Relaxed crystal structures

Mg2AlO2(BO3) (Pbam), relaxed in r2SCAN+rVV10:
{"group": "Pbam", "cell": {"a": 9.163, "b": 12.033, "c": 2.888}, "sites": [["Mg", "2a", 0, 0, 0], ["Mg", "2d", 0, 0.5, 0.5], ["Mg", "4g", -0.0017, 0.2796, 0], ["Al", "4h", 0.239, 0.1141, 0.5], ["B", "4h", 0.2684, 0.3599, 0.5], ["O", "4h", 0.8458, 0.0411, 0.5], ["O", "4g", 0.3738, 0.0765, 0], ["O", "4h", 0.3428, 0.2597, 0.5], ["O", "4g", 0.1144, 0.1428, 0], ["O", "4h", 0.6197, 0.1418, 0.5]]}

Mg2InO2(BO3) (Pbam), relaxed in r2SCAN+rVV10:
{"group": "Pbam", "cell": {"a": 9.427, "b": 12.51, "c": 3.125}, "sites": [["Mg", "2a", 0, 0, 0], ["Mg", "2d", 0, 0.5, 0.5], ["Mg", "4g", 0.0073, 0.2836, 0], ["In", "4h", 0.2385, 0.1182, 0.5], ["B", "4h", 0.2802, 0.3601, 0.5], ["O", "4h", 0.8553, 0.0447, 0.5], ["O", "4g", 0.394, 0.0776, 0], ["O", "4h", 0.3592, 0.266, 0.5], ["O", "4g", 0.096, 0.1431, 0], ["O", "4h", 0.6334, 0.1435, 0.5]]}

MgInO(BO3) (Pnma), relaxed in r2SCAN+rVV10:
{"group": "Pnma", "cell": {"a": 9.508, "b": 3.262, "c": 9.522}, "sites": [["In", "4c", 0.1226, 0.25, 0.5773], ["Mg", "4c", 0.0949, 0.25, 0.1899], ["B", "4c", 0.1658, 0.25, 0.8775], ["O", "4c", 0.025, 0.25, 0.8617], ["O", "4c", 0.255, 0.25, 0.7604], ["O", "4c", 0.2259, 0.25, 0.0124], ["O", "4c", 0.0127, 0.25, 0.3809]]}

Mg3HfO2(BO3)2 (P21/c), relaxed in r2SCAN+rVV10:
{"group": "P2_1/c", "cell": {"a": 6.336, "b": 9.314, "c": 9.404, "beta": 90.24}, "sites": [["Hf", "4e", 0.1343, 0.5973, 0.1065], ["Mg", "4e", 0.6213, 0.5692, 0.1213], ["Mg", "4e", 0.1351, 0.1922, 0.1011], ["Mg", "4e", 0.6123, 0.1835, 0.0968], ["B", "4e", 0.1195, 0.8753, 0.1821], ["B", "4e", 0.6329, 0.8764, 0.1696], ["O", "4e", 0.1197, 0.8386, 0.0411], ["O", "4e", 0.6343, 0.8757, 0.0254], ["O", "4e", 0.125, 0.7552, 0.2713], ["O", "4e", 0.6292, 0.7504, 0.2474], ["O", "4e", 0.1148, 0.0115, 0.2346], ["O", "4e", 0.635, 0.0102, 0.2392], ["O", "4e", 0.1296, 0.3917, 0.0159], ["O", "4e", 0.6162, 0.3794, 0.0132]]}

PbMg3O2(BO3)2 (P21/c), no spin, relaxed in r2SCAN+rVV10:
{"group": "P2_1/c", "cell": {"a": 6.418, "b": 9.501, "c": 9.436, "beta": 89.9}, "sites": [["Pb", "4e", 0.1363, 0.5834, 0.1155], ["Mg", "4e", 0.6203, 0.5712, 0.1251], ["Mg", "4e", 0.1329, 0.1894, 0.0997], ["Mg", "4e", 0.6122, 0.1883, 0.0964], ["B", "4e", 0.1227, 0.8795, 0.1681], ["B", "4e", 0.6268, 0.8739, 0.1662], ["O", "4e", 0.1249, 0.8567, 0.0274], ["O", "4e", 0.6299, 0.8696, 0.0236], ["O", "4e", 0.1221, 0.7615, 0.2602], ["O", "4e", 0.6276, 0.7536, 0.2486], ["O", "4e", 0.1236, 0.0118, 0.2295], ["O", "4e", 0.6196, 0.0097, 0.2301], ["O", "4e", 0.1353, 0.3807, 0.0088], ["O", "4e", 0.6109, 0.3815, 0.016]]}

MgHf(BO3)2 (R-3), relaxed in r2SCAN+rVV10:
{"group": "R-3", "cell": {"a": 4.728, "c": 14.986}, "sites": [["Mg", "3a", 0, 0, 0], ["Hf", "3b", 0, 0, 0.5], ["B", "6c", 0, 0, 0.2512], ["O", "18f", 0.2897, -0.0028, 0.25]]}

LuMg2O2(BO3) (Pbam), relaxed in r2SCAN+rVV10:
{"group": "Pbam", "cell": {"a": 9.534, "b": 12.544, "c": 3.189}, "sites": [["Mg", "2a", 0, 0, 0], ["Mg", "2d", 0, 0.5, 0.5], ["Mg", "4g", 0.0087, 0.2841, 0], ["Lu", "4h", 0.2368, 0.1219, 0.5], ["B", "4h", 0.285, 0.3597, 0.5], ["O", "4h", 0.8539, 0.0434, 0.5], ["O", "4g", 0.3957, 0.0777, 0], ["O", "4h", 0.3657, 0.2673, 0.5], ["O", "4g", 0.0936, 0.1425, 0], ["O", "4h", 0.639, 0.1484, 0.5]]}

MgScO(BO3) (Pnma), relaxed in r2SCAN+rVV10:
{"group": "Pnma", "cell": {"a": 9.448, "b": 3.212, "c": 9.314}, "sites": [["Sc", "4c", 0.1119, 0.25, 0.5892], ["Mg", "4c", 0.0966, 0.25, 0.1889], ["B", "4c", 0.1784, 0.25, 0.8764], ["O", "4c", 0.0361, 0.25, 0.8507], ["O", "4c", 0.2657, 0.25, 0.7564], ["O", "4c", 0.2341, 0.25, 0.0136], ["O", "4c", 0.015, 0.25, 0.3876]]}
